Relaxed structures: Fm-3m LaS(100) on I4/mmm In(101)

5 cells of LaS(100) on 9 of In(101), with [001] along [10-1]; the film is strained by +1.5% and −1.7% in the plane and +0.2% along its normal. The learned potential PET-MAD placed the film on the substrate, for up to three pairs of terminations. DFT then relaxed up to 6 Å on each side of the interface, with the rest of the substrate held and the rest of the film rigid, and the same atoms of each slab alone.

The interface (45 In, 20 La and 20 S atoms), relaxed in r2SCAN+rVV10:
85
Lattice="0 5.7638 0 -14.8815 2.8819 0 0 0 35.84" pbc="T T F"
In -4.96 1.05 6.605
In -1.653 1.05 6.605
In -13.228 3.932 6.605
In -9.921 3.932 6.605
In -6.614 3.932 6.605
In -3.307 3.932 6.605
In 0 3.932 6.605
In -11.575 6.814 6.605
In -8.268 6.814 6.605
In 0 0.064 9.313
In -11.574 2.946 9.313
In -8.267 2.946 9.313
In -4.96 2.946 9.313
In -1.653 2.946 9.313
In -13.228 5.828 9.313
In -9.921 5.828 9.313
In -6.614 5.828 9.313
In -3.307 5.828 9.313
In -9.921 1.969 11.944
In -6.614 1.969 11.944
In -3.307 1.969 11.944
In 0 1.969 11.944
In -11.575 4.851 11.944
In -8.268 4.851 11.944
In -4.96 4.851 11.944
In -1.653 4.851 11.944
In -13.228 7.733 11.944
In -4.942 1.032 14.618
In -1.689 1.074 14.59
In -6.607 3.914 14.616
In -3.268 3.919 14.622
In -13.271 3.969 14.591
In -9.963 3.977 14.59
In -8.201 6.838 14.599
In -14.799 6.853 14.594
In -11.49 6.859 14.607
In -0.226 0.206 17.218
In -11.873 2.806 17.229
In -4.961 2.757 17.248
In -8.496 3.092 17.2
In -1.429 3.094 17.198
In -12.976 5.685 17.205
In -6.573 5.684 17.247
In -9.745 5.957 17.227
In -3.402 5.672 17.267
La -10.951 4.371 20.046
La -13.955 7.251 20.026
La -2.054 1.437 20.064
La -5.016 4.386 20.147
La -7.975 7.193 20.069
S -5.016 1.488 20.51
S -7.987 4.32 20.509
S -2.041 4.326 20.506
S -13.939 4.364 20.493
S -10.97 7.246 20.494
S -2.04 1.464 23.178
S -10.97 4.35 23.173
S -5.016 4.35 23.2
S -13.945 7.234 23.17
S -7.994 7.226 23.179
La -13.944 4.352 23.348
La -10.972 7.233 23.349
La -5.016 1.471 23.364
La -7.998 4.343 23.36
La -2.035 4.345 23.358
S -5.02 1.467 26.225
La -2.04 1.466 26.235
S -13.948 4.348 26.225
La -10.968 4.348 26.235
S -7.996 4.348 26.225
La -5.016 4.348 26.235
S -2.043 4.348 26.225
La -13.945 7.23 26.235
S -10.972 7.23 26.225
La -7.992 7.23 26.235
La -5.02 1.467 29.032
La -13.949 4.349 29.032
La -7.997 4.349 29.032
La -2.044 4.349 29.032
La -10.973 7.231 29.032
S -2.044 1.467 29.284
S -10.972 4.349 29.284
S -5.02 4.349 29.284
S -13.949 7.231 29.284
S -7.996 7.231 29.284

The strained slab of Fm-3m LaS(100) alone (20 La and 20 S atoms), relaxed in r2SCAN+rVV10:
40
Lattice="0 5.7638 0 -14.8815 2.8819 0 0 0 22.4" pbc="T T F"
S -5.011 1.467 6.686
S -13.94 4.349 6.686
S -7.988 4.349 6.686
S -2.035 4.349 6.686
S -10.964 7.231 6.686
La -2.035 1.467 6.946
La -10.964 4.349 6.946
La -5.012 4.349 6.946
La -13.941 7.231 6.946
La -7.988 7.231 6.946
La -5.011 1.466 9.714
La -13.94 4.348 9.714
La -7.987 4.348 9.714
La -2.035 4.348 9.714
La -10.964 7.23 9.714
S -2.034 1.466 9.759
S -10.963 4.348 9.759
S -5.01 4.348 9.759
S -13.939 7.23 9.759
S -7.987 7.23 9.759
S -5.012 1.465 12.653
La -2.032 1.465 12.663
S -13.941 4.347 12.653
La -10.961 4.347 12.663
S -7.988 4.347 12.653
La -5.008 4.347 12.663
S -2.036 4.347 12.653
La -13.937 7.229 12.663
S -10.965 7.229 12.653
La -7.985 7.229 12.663
La -5.013 1.466 15.46
La -13.942 4.347 15.46
La -7.989 4.347 15.46
La -2.037 4.347 15.46
La -10.965 7.229 15.46
S -2.036 1.466 15.713
S -10.965 4.348 15.713
S -5.012 4.348 15.713
S -13.941 7.229 15.713
S -7.989 7.23 15.713
